Relaxed structures: Fm-3m TiN(100) on P63/mmc Ti(0001)

5 cells of TiN(100) on 6 of Ti(0001), with [011] along [11-20]; the film is strained by +1.7% and −2.1% in the plane and +0.2% along its normal. The learned potential PET-MAD placed the film on the substrate, for up to three pairs of terminations. DFT then relaxed up to 6 Å on each side of the interface, with the rest of the substrate held and the rest of the film rigid, and the same atoms of each slab alone.

The interface (30 N and 60 Ti atoms), relaxed in r2SCAN+rVV10:
90
Lattice="2.93 0 0 0 15.2247 0 0 0 35.84" pbc="T T F"
Ti 1.456 0.847 6.908
Ti 2.921 3.385 6.908
Ti 1.456 5.922 6.908
Ti 2.921 8.46 6.908
Ti 1.456 10.997 6.908
Ti 2.921 13.535 6.908
Ti 0 1.69 9.079
Ti 1.465 4.228 9.079
Ti 0 6.765 9.079
Ti 1.465 9.303 9.079
Ti 0 11.84 9.079
Ti 1.465 14.378 9.079
Ti 1.465 0.846 11.439
Ti 0 3.383 11.439
Ti 1.465 5.921 11.439
Ti 0 8.458 11.439
Ti 1.465 10.996 11.439
Ti 0 13.533 11.439
Ti 0.231 1.919 13.512
Ti 1.269 14.262 13.574
Ti 2.814 6.833 13.774
Ti 2.686 11.893 13.785
Ti 1.588 9.36 13.876
Ti 1.831 4.264 14.009
Ti 2.017 0.661 15.336
Ti 0.565 5.413 16.211
Ti 0.408 8.305 16.219
Ti 0.816 11.145 16.217
Ti 0.577 2.623 16.269
Ti 0.51 13.9 16.258
Ti 2.032 0.656 18.175
N 0.569 2.249 18.288
N 0.563 5.29 18.297
N 0.549 8.278 18.3
N 0.613 11.266 18.304
N 0.573 14.297 18.282
Ti 2.033 3.778 18.437
Ti 2.022 6.775 18.436
Ti 2.049 9.788 18.429
Ti 2.064 12.772 18.437
N 2.039 0.662 20.356
Ti 0.571 2.16 20.386
N 2.035 3.707 20.448
Ti 0.568 5.245 20.442
Ti 0.572 8.275 20.441
Ti 0.584 11.311 20.442
Ti 0.576 14.387 20.393
N 2.034 6.76 20.464
N 2.044 9.794 20.464
N 2.046 12.843 20.451
Ti 2.039 0.663 22.54
N 0.574 2.177 22.535
Ti 2.041 3.697 22.526
Ti 2.036 6.749 22.541
Ti 2.043 9.802 22.546
Ti 2.043 12.853 22.532
N 0.576 14.373 22.535
N 0.574 5.228 22.561
N 0.576 8.276 22.565
N 0.577 11.322 22.561
N 2.041 0.662 24.64
N 2.041 3.707 24.64
N 2.041 6.752 24.64
N 2.041 9.797 24.64
N 2.041 12.842 24.64
Ti 0.574 2.186 24.669
Ti 0.574 5.231 24.669
Ti 0.574 8.276 24.669
Ti 0.574 11.321 24.669
Ti 0.574 14.366 24.669
Ti 2.039 0.662 26.75
N 0.576 2.184 26.77
Ti 2.039 3.707 26.75
N 0.576 5.229 26.77
Ti 2.039 6.752 26.75
N 0.576 8.274 26.77
Ti 2.039 9.796 26.75
N 0.576 11.319 26.77
Ti 2.039 12.841 26.75
N 0.576 14.364 26.77
Ti 0.576 2.183 28.752
Ti 0.576 5.228 28.752
Ti 0.576 8.273 28.752
Ti 0.576 11.318 28.752
Ti 0.576 14.363 28.752
N 2.042 0.663 28.936
N 2.042 3.708 28.936
N 2.042 6.753 28.936
N 2.042 9.798 28.936
N 2.042 12.843 28.936

The strained slab of Fm-3m TiN(100) alone (30 N and 30 Ti atoms), relaxed in r2SCAN+rVV10:
60
Lattice="2.93 0 0 0 15.2247 0 0 0 24" pbc="T T F"
N 0.586 2.193 6.672
N 0.586 5.238 6.672
N 0.586 8.283 6.672
N 0.586 11.328 6.672
N 0.586 14.373 6.672
Ti 2.051 0.671 6.848
Ti 2.051 3.716 6.848
Ti 2.051 6.761 6.848
Ti 2.051 9.806 6.848
Ti 2.051 12.85 6.848
N 2.051 0.671 8.822
N 2.051 3.716 8.822
N 2.051 6.761 8.822
N 2.051 9.806 8.822
N 2.051 12.851 8.822
Ti 0.586 2.193 8.864
Ti 0.586 5.239 8.864
Ti 0.586 8.283 8.864
Ti 0.586 11.328 8.864
Ti 0.586 14.373 8.864
Ti 2.051 0.671 10.909
Ti 2.051 3.716 10.909
Ti 2.051 6.761 10.909
Ti 2.051 9.806 10.909
Ti 2.051 12.851 10.909
N 0.586 2.193 10.973
N 0.586 5.238 10.973
N 0.586 8.283 10.973
N 0.586 11.328 10.973
N 0.586 14.373 10.973
N 2.052 0.671 13.045
N 2.052 3.716 13.045
N 2.052 6.761 13.045
N 2.052 9.805 13.045
N 2.052 12.85 13.045
Ti 0.585 2.194 13.074
Ti 0.585 5.239 13.074
Ti 0.585 8.284 13.074
Ti 0.585 11.329 13.074
Ti 0.585 14.374 13.074
Ti 2.05 0.67 15.155
N 0.587 2.193 15.175
Ti 2.05 3.715 15.155
N 0.587 5.237 15.175
Ti 2.05 6.76 15.155
N 0.587 8.282 15.175
Ti 2.05 9.805 15.155
N 0.587 11.327 15.175
Ti 2.05 12.85 15.155
N 0.587 14.372 15.175
Ti 0.587 2.192 17.157
Ti 0.587 5.237 17.157
Ti 0.587 8.282 17.157
Ti 0.587 11.326 17.157
Ti 0.587 14.371 17.157
N 2.053 0.671 17.341
N 2.053 3.716 17.341
N 2.053 6.761 17.341
N 2.053 9.806 17.341
N 2.053 12.851 17.341
